Relaxed surfaces of Ba2YC2O6F3 (Pbcn)

Miller indices refer to the conventional cell with roughly a = 9.5 Å, b = 7.0 Å, c = 11.8 Å. A slab's termination, or an adsorbate's site, needn't be the most stable one. Unless it was free, the lattice is the bulk crystal's, which may come from another functional.

A (110) slab with H added as an adsorbate (16 Ba, 16 C, 24 F, 1 H, 48 O and 8 Y atoms, net moment 1 μB), relaxed in RPBE with the first 76 atoms held:
113
Lattice="11.9668 0 0 0 12.1396 0 0 0 26.617" pbc="T T F"
O 3.696 2.571 6.79
O 2.287 8.64 6.79
C 4.063 3.834 6.916
O 5.318 4.115 6.909
O 10.503 5.249 6.863
C 1.921 9.904 6.916
O 0.665 10.185 6.909
O 7.447 11.319 6.863
O 3.152 4.764 7.048
O 2.831 10.834 7.048
Ba 7.009 1.808 7.109
O 8.536 4.134 7.054
Ba 10.941 7.878 7.109
O 9.415 10.204 7.054
C 9.743 4.416 7.474
C 8.207 10.486 7.474
F 0.844 1.57 7.761
F 5.139 7.64 7.761
Y 2.89 0.837 7.957
Y 3.093 6.907 7.957
Ba 6.888 5.731 8.519
Ba 11.062 11.801 8.519
F 9.025 1.334 8.6
O 10.163 3.852 8.598
F 8.925 7.404 8.6
O 7.787 9.921 8.598
F 4.975 0.422 8.681
F 1.009 6.492 8.681
F 6.945 3.052 9.525
Ba 0.715 3.794 9.49
F 11.005 9.122 9.525
Ba 5.269 9.864 9.49
O 4.149 5.673 9.641
O 1.834 11.743 9.641
F 2.981 2.289 9.66
F 3.002 8.359 9.66
F 11.065 1.683 10.548
Y 9.05 2.757 10.452
F 6.886 7.753 10.548
Y 8.9 8.827 10.452
O 8.585 5.143 10.791
C 3.783 5.307 10.824
O 9.365 11.213 10.791
C 2.201 11.377 10.824
O 7.786 0.687 11.04
C 9.831 5.517 11.02
O 10.164 6.757 11.04
C 8.12 11.587 11.02
O 10.693 4.569 11.239
O 2.551 5.474 11.236
O 7.258 10.638 11.239
O 3.433 11.544 11.236
Ba 5.149 1.816 11.268
Ba 0.834 7.886 11.268
O 4.628 4.749 11.639
O 1.355 10.819 11.639
O 7.338 3.089 12.478
O 10.612 9.158 12.478
Ba 6.818 6.021 12.849
Ba 11.133 12.091 12.849
O 9.416 2.363 12.881
O 1.274 3.269 12.878
O 8.534 8.433 12.881
O 4.709 9.339 12.878
O 1.802 1.08 13.077
C 2.136 2.32 13.097
O 4.181 7.15 13.077
C 3.847 8.39 13.097
C 8.184 2.53 13.293
O 3.382 2.694 13.326
C 9.766 8.6 13.293
O 2.602 8.764 13.326
F 5.081 0.084 13.569
F 0.902 6.154 13.569
Y 2.917 5.08 13.665
Y 3.067 11.15 13.665
F 8.984 11.613 14.424
O 7.813 2.149 14.469
F 8.968 5.569 14.451
O 10.13 8.234 14.475
Ba 6.779 10.115 14.517
F 5.016 4.722 14.583
F 0.989 10.828 14.613
Ba 11.229 4.042 14.681
F 10.956 1.321 15.39
F 6.985 7.496 15.433
F 3.031 0.386 15.533
O 1.812 4.071 15.511
O 4.209 10.056 15.537
Ba 5.09 2.044 15.558
F 3.061 6.538 15.569
Ba 0.957 8.105 15.676
Y 8.875 0.92 16.147
Y 9.04 7.019 16.163
F 6.853 0.132 16.301
F 11.089 6.27 16.353
C 2.167 3.398 16.593
C 3.82 9.818 16.737
Ba 0.918 0.009 17.01
O 8.92 3.098 16.984
O 3.392 3.529 17.034
O 9.174 9.178 17.038
C 7.936 3.946 17.149
O 1.318 2.618 17.15
O 6.712 3.541 17.208
Ba 4.948 5.735 17.181
O 11.355 9.768 17.2
O 2.625 9.905 17.155
C 10.106 10.077 17.174
O 8.184 5.235 17.254
O 9.779 11.358 17.284
O 4.804 9.365 17.562
H 4.393 8.984 18.393

A (110) slab with H added as an adsorbate (16 Ba, 16 C, 24 F, 1 H, 48 O and 8 Y atoms), relaxed in RPBE with the first 76 atoms held:
113
Lattice="11.9668 0 0 0 12.1396 0 0 0 26.617" pbc="T T F"
O 3.696 2.571 6.79
O 2.287 8.64 6.79
C 4.063 3.834 6.916
O 5.318 4.115 6.909
O 10.503 5.249 6.863
C 1.921 9.904 6.916
O 0.665 10.185 6.909
O 7.447 11.319 6.863
O 3.152 4.764 7.048
O 2.831 10.834 7.048
Ba 7.009 1.808 7.109
O 8.536 4.134 7.054
Ba 10.941 7.878 7.109
O 9.415 10.204 7.054
C 9.743 4.416 7.474
C 8.207 10.486 7.474
F 0.844 1.57 7.761
F 5.139 7.64 7.761
Y 2.89 0.837 7.957
Y 3.093 6.907 7.957
Ba 6.888 5.731 8.519
Ba 11.062 11.801 8.519
F 9.025 1.334 8.6
O 10.163 3.852 8.598
F 8.925 7.404 8.6
O 7.787 9.921 8.598
F 4.975 0.422 8.681
F 1.009 6.492 8.681
F 6.945 3.052 9.525
Ba 0.715 3.794 9.49
F 11.005 9.122 9.525
Ba 5.269 9.864 9.49
O 4.149 5.673 9.641
O 1.834 11.743 9.641
F 2.981 2.289 9.66
F 3.002 8.359 9.66
F 11.065 1.683 10.548
Y 9.05 2.757 10.452
F 6.886 7.753 10.548
Y 8.9 8.827 10.452
O 8.585 5.143 10.791
C 3.783 5.307 10.824
O 9.365 11.213 10.791
C 2.201 11.377 10.824
O 7.786 0.687 11.04
C 9.831 5.517 11.02
O 10.164 6.757 11.04
C 8.12 11.587 11.02
O 10.693 4.569 11.239
O 2.551 5.474 11.236
O 7.258 10.638 11.239
O 3.433 11.544 11.236
Ba 5.149 1.816 11.268
Ba 0.834 7.886 11.268
O 4.628 4.749 11.639
O 1.355 10.819 11.639
O 7.338 3.089 12.478
O 10.612 9.158 12.478
Ba 6.818 6.021 12.849
Ba 11.133 12.091 12.849
O 9.416 2.363 12.881
O 1.274 3.269 12.878
O 8.534 8.433 12.881
O 4.709 9.339 12.878
O 1.802 1.08 13.077
C 2.136 2.32 13.097
O 4.181 7.15 13.077
C 3.847 8.39 13.097
C 8.184 2.53 13.293
O 3.382 2.694 13.326
C 9.766 8.6 13.293
O 2.602 8.764 13.326
F 5.081 0.084 13.569
F 0.902 6.154 13.569
Y 2.917 5.08 13.665
Y 3.067 11.15 13.665
F 8.95 5.563 14.446
Ba 6.829 10.146 14.396
F 9.015 11.619 14.403
O 7.809 2.141 14.465
O 10.128 8.229 14.471
F 5.024 4.732 14.594
F 0.975 10.833 14.584
Ba 11.197 4.062 14.674
F 6.938 7.48 15.345
F 10.965 1.353 15.383
F 3.043 0.319 15.532
O 1.805 4.076 15.516
Ba 5.084 2.002 15.576
F 3.059 6.553 15.607
Ba 0.885 8.101 15.619
O 4.342 10.003 15.671
Y 8.881 0.926 16.149
Y 8.984 7.045 16.186
F 6.871 0.093 16.277
F 11.038 6.277 16.374
C 2.195 3.409 16.59
C 3.784 9.756 16.794
O 8.906 3.091 16.982
O 3.422 3.578 17.019
O 9.163 9.25 16.952
O 2.544 9.829 17.043
Ba 0.876 12.137 17.001
C 7.899 3.916 17.101
Ba 5.063 5.728 17.08
C 10.127 10.1 17.13
O 1.382 2.598 17.157
O 6.68 3.477 17.166
O 8.097 5.21 17.174
O 11.365 9.739 17.208
O 9.857 11.397 17.254
H 5.511 9.343 17.613
O 4.552 9.311 17.846

A (110) slab with H added as an adsorbate (16 Ba, 16 C, 24 F, 1 H, 48 O and 8 Y atoms, net moment 1 μB), relaxed in RPBE with the first 76 atoms held:
113
Lattice="11.9668 0 0 0 12.1396 0 0 0 26.617" pbc="T T F"
O 3.696 2.571 6.79
O 2.287 8.64 6.79
C 4.063 3.834 6.916
O 5.318 4.115 6.909
O 10.503 5.249 6.863
C 1.921 9.904 6.916
O 0.665 10.185 6.909
O 7.447 11.319 6.863
O 3.152 4.764 7.048
O 2.831 10.834 7.048
Ba 7.009 1.808 7.109
O 8.536 4.134 7.054
Ba 10.941 7.878 7.109
O 9.415 10.204 7.054
C 9.743 4.416 7.474
C 8.207 10.486 7.474
F 0.844 1.57 7.761
F 5.139 7.64 7.761
Y 2.89 0.837 7.957
Y 3.093 6.907 7.957
Ba 6.888 5.731 8.519
Ba 11.062 11.801 8.519
F 9.025 1.334 8.6
O 10.163 3.852 8.598
F 8.925 7.404 8.6
O 7.787 9.921 8.598
F 4.975 0.422 8.681
F 1.009 6.492 8.681
F 6.945 3.052 9.525
Ba 0.715 3.794 9.49
F 11.005 9.122 9.525
Ba 5.269 9.864 9.49
O 4.149 5.673 9.641
O 1.834 11.743 9.641
F 2.981 2.289 9.66
F 3.002 8.359 9.66
F 11.065 1.683 10.548
Y 9.05 2.757 10.452
F 6.886 7.753 10.548
Y 8.9 8.827 10.452
O 8.585 5.143 10.791
C 3.783 5.307 10.824
O 9.365 11.213 10.791
C 2.201 11.377 10.824
O 7.786 0.687 11.04
C 9.831 5.517 11.02
O 10.164 6.757 11.04
C 8.12 11.587 11.02
O 10.693 4.569 11.239
O 2.551 5.474 11.236
O 7.258 10.638 11.239
O 3.433 11.544 11.236
Ba 5.149 1.816 11.268
Ba 0.834 7.886 11.268
O 4.628 4.749 11.639
O 1.355 10.819 11.639
O 7.338 3.089 12.478
O 10.612 9.158 12.478
Ba 6.818 6.021 12.849
Ba 11.133 12.091 12.849
O 9.416 2.363 12.881
O 1.274 3.269 12.878
O 8.534 8.433 12.881
O 4.709 9.339 12.878
O 1.802 1.08 13.077
C 2.136 2.32 13.097
O 4.181 7.15 13.077
C 3.847 8.39 13.097
C 8.184 2.53 13.293
O 3.382 2.694 13.326
C 9.766 8.6 13.293
O 2.602 8.764 13.326
F 5.081 0.084 13.569
F 0.902 6.154 13.569
Y 2.917 5.08 13.665
Y 3.067 11.15 13.665
F 9.006 11.619 14.405
O 7.809 2.146 14.467
F 8.959 5.56 14.463
O 10.125 8.232 14.473
Ba 6.819 10.113 14.461
F 5.023 4.725 14.591
F 0.971 10.838 14.581
Ba 11.192 4.08 14.697
F 6.937 7.422 15.211
F 10.965 1.359 15.368
F 3.051 0.325 15.532
O 1.808 4.073 15.52
Ba 5.083 2.01 15.567
F 3.053 6.556 15.611
Ba 0.87 8.103 15.619
O 4.32 9.976 15.677
Y 8.883 0.922 16.134
Y 8.935 7.063 16.203
F 6.873 0.102 16.294
F 11.005 6.313 16.419
C 2.196 3.412 16.6
C 3.76 9.719 16.798
O 9.188 9.299 16.916
Ba 0.883 0.007 16.988
O 8.926 3.065 17
O 3.423 3.575 17.027
O 2.521 9.846 17.047
C 7.914 3.887 17.116
Ba 5.113 5.757 17.051
C 10.151 10.13 17.135
O 1.374 2.613 17.175
O 6.698 3.442 17.181
O 8.106 5.178 17.173
O 11.385 9.762 17.232
O 9.893 11.432 17.269
H 5.463 9.103 17.589
O 4.501 9.221 17.835

A (110) slab (16 Ba, 16 C, 24 F, 48 O and 8 Y atoms), relaxed in RPBE with the first 76 atoms held:
112
Lattice="11.9668 0 0 0 12.1396 0 0 0 26.617" pbc="T T F"
O 3.696 2.571 6.79
O 2.287 8.64 6.79
C 4.063 3.834 6.916
O 5.318 4.115 6.909
O 10.503 5.249 6.863
C 1.921 9.904 6.916
O 0.665 10.185 6.909
O 7.447 11.319 6.863
O 3.152 4.764 7.048
O 2.831 10.834 7.048
Ba 7.009 1.808 7.109
O 8.536 4.134 7.054
Ba 10.941 7.878 7.109
O 9.415 10.204 7.054
C 9.743 4.416 7.474
C 8.207 10.486 7.474
F 0.844 1.57 7.761
F 5.139 7.64 7.761
Y 2.89 0.837 7.957
Y 3.093 6.907 7.957
Ba 6.888 5.731 8.519
Ba 11.062 11.801 8.519
F 9.025 1.334 8.6
O 10.163 3.852 8.598
F 8.925 7.404 8.6
O 7.787 9.921 8.598
F 4.975 0.422 8.681
F 1.009 6.492 8.681
F 6.945 3.052 9.525
Ba 0.715 3.794 9.49
F 11.005 9.122 9.525
Ba 5.269 9.864 9.49
O 4.149 5.673 9.641
O 1.834 11.743 9.641
F 2.981 2.289 9.66
F 3.002 8.359 9.66
F 11.065 1.683 10.548
Y 9.05 2.757 10.452
F 6.886 7.753 10.548
Y 8.9 8.827 10.452
O 8.585 5.143 10.791
C 3.783 5.307 10.824
O 9.365 11.213 10.791
C 2.201 11.377 10.824
O 7.786 0.687 11.04
C 9.831 5.517 11.02
O 10.164 6.757 11.04
C 8.12 11.587 11.02
O 10.693 4.569 11.239
O 2.551 5.474 11.236
O 7.258 10.638 11.239
O 3.433 11.544 11.236
Ba 5.149 1.816 11.268
Ba 0.834 7.886 11.268
O 4.628 4.749 11.639
O 1.355 10.819 11.639
O 7.338 3.089 12.478
O 10.612 9.158 12.478
Ba 6.818 6.021 12.849
Ba 11.133 12.091 12.849
O 9.416 2.363 12.881
O 1.274 3.269 12.878
O 8.534 8.433 12.881
O 4.709 9.339 12.878
O 1.802 1.08 13.077
C 2.136 2.32 13.097
O 4.181 7.15 13.077
C 3.847 8.39 13.097
C 8.184 2.53 13.293
O 3.382 2.694 13.326
C 9.766 8.6 13.293
O 2.602 8.764 13.326
F 5.081 0.084 13.569
F 0.902 6.154 13.569
Y 2.917 5.08 13.665
Y 3.067 11.15 13.665
O 7.817 2.164 14.476
F 8.988 5.547 14.457
O 10.133 8.234 14.476
F 8.963 11.618 14.456
Ba 11.254 4.043 14.631
F 5.022 4.786 14.594
Ba 6.697 10.111 14.636
F 0.961 10.855 14.592
F 10.958 1.344 15.437
F 6.993 7.413 15.437
F 3.043 0.433 15.518
O 1.804 3.984 15.518
F 2.94 6.501 15.517
O 4.179 10.056 15.517
Ba 5.079 2.109 15.599
Ba 0.905 8.179 15.597
Y 8.873 0.93 16.16
Y 9.079 6.999 16.161
F 6.826 0.198 16.357
F 11.126 6.268 16.356
C 2.223 3.421 16.642
C 3.76 9.491 16.642
Ba 4.954 6.032 17.011
Ba 1.026 12.101 17.01
O 8.812 3.069 17.07
O 3.43 3.703 17.064
O 9.138 9.139 17.069
O 2.552 9.773 17.063
O 6.648 3.728 17.209
C 7.905 4.004 17.201
O 11.302 9.795 17.208
C 10.046 10.072 17.2
O 1.463 2.588 17.253
O 8.277 5.265 17.327
O 4.52 8.66 17.253
O 9.675 11.334 17.324

A (110) slab (16 Ba, 16 C, 24 F, 48 O and 8 Y atoms), relaxed in r2SCAN:
112
Lattice="11.8055 0 0 0 11.7497 0 0 0 26.2403" pbc="T T F"
O 10.259 5.168 7.967
O 7.449 11.043 7.967
O 5.027 4.204 8.241
O 0.875 10.079 8.241
Ba 6.658 1.795 8.33
O 8.403 3.956 8.312
Ba 11.05 7.67 8.33
O 9.305 9.831 8.312
O 3.818 2.36 8.455
C 3.921 3.652 8.541
O 2.085 8.235 8.455
C 1.982 9.527 8.541
C 9.618 4.297 8.619
C 8.09 10.172 8.619
O 2.909 4.362 8.94
O 2.993 10.237 8.94
F 1.017 1.602 9.088
F 4.886 7.477 9.088
Ba 6.863 5.777 9.456
Ba 10.845 11.651 9.456
Y 2.89 0.675 9.678
F 8.741 1.37 9.696
O 10.153 3.735 9.677
Y 3.013 6.55 9.678
F 8.967 7.245 9.696
O 7.555 9.61 9.677
F 5.094 0.431 10.075
F 0.808 6.306 10.075
F 6.728 3.06 10.653
F 10.98 8.934 10.653
Ba 0.764 3.63 10.821
Ba 5.139 9.505 10.821
O 4.706 5.625 11.085
O 1.197 11.5 11.085
F 2.985 2.219 11.207
F 2.917 8.094 11.207
Y 8.851 2.806 11.381
Y 8.857 8.681 11.381
O 8.44 5.125 11.607
O 9.268 10.999 11.607
F 10.794 1.743 11.672
F 6.915 7.618 11.672
O 2.639 5.372 11.811
O 3.264 11.247 11.811
C 3.896 5.117 11.937
C 2.007 10.992 11.937
C 9.601 5.452 12.085
C 8.107 11.326 12.085
O 7.783 0.798 12.23
O 9.925 6.673 12.23
O 10.393 4.49 12.418
O 7.315 10.364 12.418
Ba 5.198 1.762 12.568
Ba 0.705 7.637 12.568
O 4.327 4.401 12.905
O 1.575 10.276 12.905
O 7.478 3.226 13.335
O 10.23 9.101 13.335
Ba 6.608 5.865 13.673
Ba 11.1 11.74 13.673
O 1.412 3.138 13.822
O 4.491 9.012 13.822
O 1.881 0.954 14.011
O 4.022 6.829 14.011
C 2.204 2.175 14.156
C 3.699 8.05 14.156
C 7.909 2.51 14.303
C 9.799 8.385 14.303
O 9.167 2.255 14.43
O 8.541 8.13 14.43
F 4.891 0.009 14.568
O 3.365 2.503 14.634
F 1.012 5.884 14.568
O 2.537 8.377 14.634
Y 2.954 4.821 14.859
Y 2.948 10.695 14.859
F 8.82 5.408 15.034
F 8.888 11.282 15.034
O 7.1 2.002 15.156
O 10.609 7.877 15.156
Ba 11.042 3.997 15.419
Ba 6.666 9.872 15.419
F 5.077 4.567 15.587
F 0.826 10.442 15.587
F 10.997 1.321 16.165
F 6.711 7.196 16.165
F 2.839 0.382 16.545
F 3.064 6.257 16.545
Y 8.793 1.077 16.563
O 1.652 3.892 16.563
Y 8.915 6.952 16.563
O 4.25 9.766 16.563
Ba 4.943 1.85 16.785
Ba 0.96 7.725 16.785
F 6.92 0.15 17.153
F 10.789 6.025 17.153
O 8.896 3.265 17.3
O 8.812 9.14 17.3
C 2.187 3.33 17.622
C 3.716 9.205 17.622
C 7.885 3.975 17.699
C 9.824 9.85 17.699
O 7.987 5.267 17.786
O 9.721 11.142 17.786
O 3.403 3.671 17.928
Ba 5.147 5.832 17.91
O 2.5 9.546 17.928
Ba 0.755 11.707 17.91
O 6.778 3.423 17.999
O 10.93 9.298 17.999
O 1.547 2.459 18.274
O 4.356 8.334 18.274

A (110) slab (24 Ba, 24 C, 36 F, 72 O and 12 Y atoms), relaxed in r2SCAN:
168
Lattice="11.8055 0 0 0 11.7497 0 0 0 31.8478" pbc="T T F"
O 10.321 5.149 8.029
O 7.387 11.024 8.029
O 8.413 3.979 8.206
O 9.295 9.854 8.206
Ba 6.707 1.822 8.342
O 5.031 4.203 8.27
Ba 11.001 7.697 8.342
O 0.871 10.078 8.27
O 3.78 2.375 8.383
O 2.123 8.25 8.383
C 3.905 3.661 8.502
C 1.998 9.536 8.502
C 9.59 4.31 8.634
C 8.118 10.184 8.634
O 2.885 4.383 8.867
O 3.018 10.258 8.867
F 0.947 1.578 9.035
F 4.956 7.452 9.035
Ba 6.903 5.723 9.549
Ba 10.805 11.598 9.549
Y 2.846 0.686 9.595
Y 3.056 6.56 9.595
F 8.748 1.376 9.775
O 10.002 3.79 9.765
F 8.96 7.251 9.775
O 7.707 9.665 9.765
F 5.057 0.494 10.011
F 0.846 6.369 10.011
F 6.777 3.121 10.673
Ba 0.716 3.679 10.673
F 10.932 8.996 10.673
Ba 5.187 9.554 10.673
O 4.678 5.598 11.045
O 1.225 11.472 11.045
F 2.906 2.255 11.113
F 2.997 8.129 11.113
Y 8.853 2.768 11.537
Y 8.856 8.642 11.537
F 10.844 1.727 11.643
F 6.864 7.602 11.643
O 8.488 5.128 11.81
O 2.608 5.425 11.781
O 9.22 11.003 11.81
O 3.295 11.3 11.781
C 3.86 5.153 11.92
C 2.043 11.027 11.92
C 9.701 5.449 12.129
C 8.008 11.324 12.129
O 7.622 0.781 12.17
O 10.086 6.656 12.17
O 10.505 4.481 12.426
O 7.203 10.356 12.426
Ba 5.093 1.807 12.462
Ba 0.81 7.682 12.462
O 4.281 4.467 12.92
O 1.621 10.342 12.92
O 7.24 3.152 13.464
O 10.468 9.027 13.464
O 1.449 3.204 13.811
Ba 6.642 5.872 13.774
O 4.454 9.079 13.811
Ba 11.067 11.747 13.774
O 9.214 2.294 13.942
O 8.494 8.168 13.942
O 1.882 1.017 14.05
O 4.02 6.892 14.05
C 2.218 2.24 14.177
C 3.684 8.115 14.177
C 7.976 2.468 14.271
C 9.732 8.343 14.271
F 4.893 0.086 14.571
F 1.01 5.961 14.571
O 3.374 2.563 14.669
O 2.528 8.437 14.669
Y 2.977 4.895 14.861
Y 2.926 10.77 14.861
Ba 10.969 4.026 15.14
Ba 6.74 9.901 15.14
F 8.781 5.473 15.219
F 8.927 11.348 15.219
O 7.49 1.97 15.338
O 10.218 7.845 15.338
F 5.048 4.569 15.694
F 0.855 10.443 15.694
F 10.951 1.306 16.154
F 6.758 7.181 16.154
O 1.587 3.904 16.509
O 4.315 9.779 16.509
F 2.879 0.402 16.629
F 3.024 6.277 16.629
Ba 5.066 1.849 16.708
Ba 0.837 7.724 16.708
Y 8.879 0.98 16.986
Y 8.829 6.855 16.986
O 9.277 3.312 17.178
O 8.431 9.187 17.178
F 10.796 5.788 17.277
F 6.912 11.663 17.277
C 2.073 3.407 17.576
C 3.83 9.282 17.576
C 8.121 3.634 17.671
C 9.587 9.509 17.671
O 7.785 4.858 17.798
O 9.923 10.733 17.798
O 3.312 3.581 17.906
O 2.591 9.456 17.906
O 7.352 2.671 18.037
O 10.357 8.546 18.037
Ba 0.739 0.003 18.073
Ba 5.164 5.878 18.073
O 1.337 2.723 18.384
O 4.565 8.598 18.384
O 10.184 1.407 18.928
O 7.524 7.282 18.928
O 4.603 1.394 19.422
Ba 10.996 4.068 19.386
O 1.3 7.269 19.422
Ba 6.713 9.942 19.386
C 3.798 0.425 19.719
O 1.72 5.093 19.678
C 2.105 6.3 19.719
O 4.183 10.968 19.678
C 9.762 0.722 19.928
C 7.946 6.597 19.928
O 2.585 0.746 20.037
O 3.318 6.621 20.037
O 8.511 0.45 20.067
O 9.197 6.324 20.067
F 4.941 4.148 20.204
F 0.961 10.023 20.204
Y 2.95 3.107 20.31
Y 2.953 8.982 20.31
F 8.809 3.62 20.735
F 8.899 9.495 20.735
O 10.58 0.277 20.802
O 7.128 6.152 20.802
Ba 6.619 2.196 21.175
F 0.874 2.754 21.174
Ba 11.09 8.071 21.175
F 5.029 8.628 21.174
F 10.96 5.381 21.837
F 6.748 11.256 21.837
O 4.099 2.085 22.082
F 2.845 4.499 22.072
O 1.804 7.96 22.082
F 3.057 10.374 22.072
Ba 1 0.152 22.298
Y 8.749 5.189 22.252
Ba 4.902 6.027 22.298
Y 8.959 11.064 22.252
F 6.85 4.297 22.813
F 10.858 10.172 22.813
O 8.788 1.492 22.981
O 8.921 7.367 22.981
C 3.688 1.565 23.214
C 2.215 7.44 23.214
C 9.807 2.214 23.346
C 7.901 8.089 23.346
O 9.683 3.5 23.464
Ba 0.804 4.053 23.506
O 8.025 9.374 23.464
Ba 5.098 9.928 23.506
O 10.934 1.672 23.578
O 2.51 1.896 23.642
O 6.774 7.547 23.578
O 3.392 7.771 23.642
O 4.418 0.726 23.818
O 1.485 6.601 23.818

A (112) slab (24 Ba, 24 C, 36 F, 72 O and 12 Y atoms), relaxed in r2SCAN:
168
Lattice="11.7497 0 0 -3.5045 16.2832 0 0 0 29.0384" pbc="T T F"
F 7.519 6.068 7.775
F 8.389 3.065 8.304
O -2.015 12.859 8.362
F 1.956 6.365 8.469
Ba 8.388 8.341 8.703
O 3.365 3.563 8.852
O 5.524 2.943 8.953
O -0.796 4.466 9.05
C 4.581 3.796 9.109
O 9.403 10.763 9.137
C -2.512 12.045 9.165
Y 7.273 4.586 9.346
Ba 10.132 1.609 9.58
O 0.987 2.272 9.647
Y 1.474 4.613 9.569
O 4.948 4.971 9.574
Ba 4.141 7.537 9.551
O 2.705 12.174 9.661
O 2.6 14.427 9.739
O 5.009 10.024 9.811
F 7.787 15.552 9.881
C 10.529 5.109 10.078
O 9.308 5.446 10.23
F 6.854 6.875 10.179
F 2.337 9.184 10.248
O 8.557 12.496 10.225
C 2.984 13.299 10.179
Ba -1.497 14.673 10.285
O 7.158 9.914 10.404
Ba 6.044 0.617 10.531
C 5.972 10.346 10.594
C 1.691 2.143 10.717
O 7.819 2.755 10.864
F 9.61 8.49 10.911
O -0.329 5.425 10.979
F 2.494 5.972 11.048
O 2.146 1.035 11.114
F 8.66 0.056 11.244
O -0.276 10.536 11.289
O 3.725 13.251 11.289
Ba 6.409 13.84 11.332
O 1.919 3.243 11.392
Y 3.275 10.82 11.479
Ba 0.522 7.999 11.621
Y 9.114 10.702 11.603
O 5.697 11.13 11.591
O 6.975 4.549 11.812
C 0.058 11.681 11.76
C 7.607 3.423 11.943
O -0.914 12.533 11.948
F 4.548 2.106 12.001
F 10.393 2.155 12.037
F 0.687 15.611 11.969
O 4.387 8.606 12.061
O 1.252 11.992 12.061
Ba 4.264 4.61 12.544
Ba 8.158 6.929 12.563
F 8.107 12.257 12.936
O -2.073 15.338 12.888
O 7.513 15.881 12.931
F 7.817 9.42 12.983
F 1.97 9.525 12.969
O 7.994 3.011 13.077
O 6.674 0.455 13.232
O 5.429 7.011 13.232
C 4.779 8.132 13.164
C -3.025 16.163 13.167
Y 3.18 0.837 13.316
Y 9.047 0.838 13.379
Ba 0.131 3.738 13.429
F 3.728 11.558 13.628
Ba 2.421 13.96 13.586
O 5.194 14.671 13.646
O 0.825 1.007 13.714
O -1.306 8.211 13.705
O -1.531 10.443 13.775
O 0.913 6.37 13.907
F 2.788 2.991 14.09
F 9.889 5.479 14.184
C 6.36 1.092 14.319
O 4.564 8.731 14.297
C -1.111 9.362 14.276
Ba 6.311 10.936 14.439
O 3.076 6.285 14.464
O 5.169 1.439 14.575
Ba -1.57 13.071 14.6
C 1.885 6.632 14.72
O 0.176 15.276 14.742
C 5.851 14.645 14.762
F 10.106 2.245 14.855
F 5.457 4.733 14.948
O 7.332 1.354 15.131
O 7.42 6.717 15.324
O 6.271 13.565 15.263
O 6.047 15.797 15.333
O -0.453 9.337 15.392
F 1.012 12.45 15.41
Ba 2.319 10.047 15.452
Ba 8.114 3.986 15.609
Y -0.802 6.886 15.66
Y 5.065 6.887 15.723
O 2.816 0.713 15.807
O 1.571 7.269 15.807
C 7.766 7.845 15.871
C -0.038 15.875 15.875
O 0.251 4.713 15.961
O 8.978 8.127 16.107
F 8.383 11.75 16.102
F 2.771 14.482 16.07
F -3.076 14.587 16.055
O 6.814 8.669 16.15
Ba 0.087 0.795 16.475
Ba 3.982 3.114 16.494
F 3.697 5.618 17.037
F 9.601 5.569 17.002
O 3.489 12.015 16.977
O 0.353 15.402 16.977
C 0.639 4.301 17.095
F 4.054 8.396 17.069
O 5.654 11.474 17.09
O 1.27 3.175 17.227
C 4.683 12.327 17.279
O -0.956 12.877 17.448
Y 7.376 13.305 17.435
Ba 4.219 16.009 17.417
O 6.326 4.481 17.646
Y 1.465 13.187 17.559
Ba -1.668 10.167 17.706
O 1.016 10.756 17.749
O 5.017 13.471 17.75
F -0.414 7.668 17.794
O 6.1 6.689 17.925
F 5.751 1.752 17.991
O 8.574 2.299 18.059
F 6.88 15.517 18.128
O 0.426 4.969 18.175
C 6.554 5.581 18.321
C -1.231 13.661 18.445
Ba 2.202 7.107 18.508
O -2.417 14.093 18.634
O 10.687 2.278 18.808
Ba 6.237 9.334 18.753
O 7.933 11.511 18.814
F 2.404 14.823 18.79
F 1.391 0.849 18.859
C 1.756 10.708 18.859
C 9.466 2.615 18.961
F 8.703 8.455 19.157
O -0.269 13.984 19.227
O 2.141 9.581 19.299
O 7.258 5.452 19.392
O 2.036 11.833 19.377
Ba 4.104 0.187 19.487
O 3.297 2.753 19.464
Y 6.772 3.111 19.469
Ba 9.863 6.115 19.459
Y 0.973 3.139 19.693
C 3.665 3.928 19.929
C 7.252 11.962 19.874
O 7.088 13.245 19.901
O 9.042 3.258 19.988
O 2.722 4.781 20.085
O 4.88 4.162 20.186
Ba 8.103 15.666 20.335
F 6.289 1.359 20.569
F -0.144 4.659 20.735
O 6.756 11.148 20.677
F 0.726 1.656 21.264
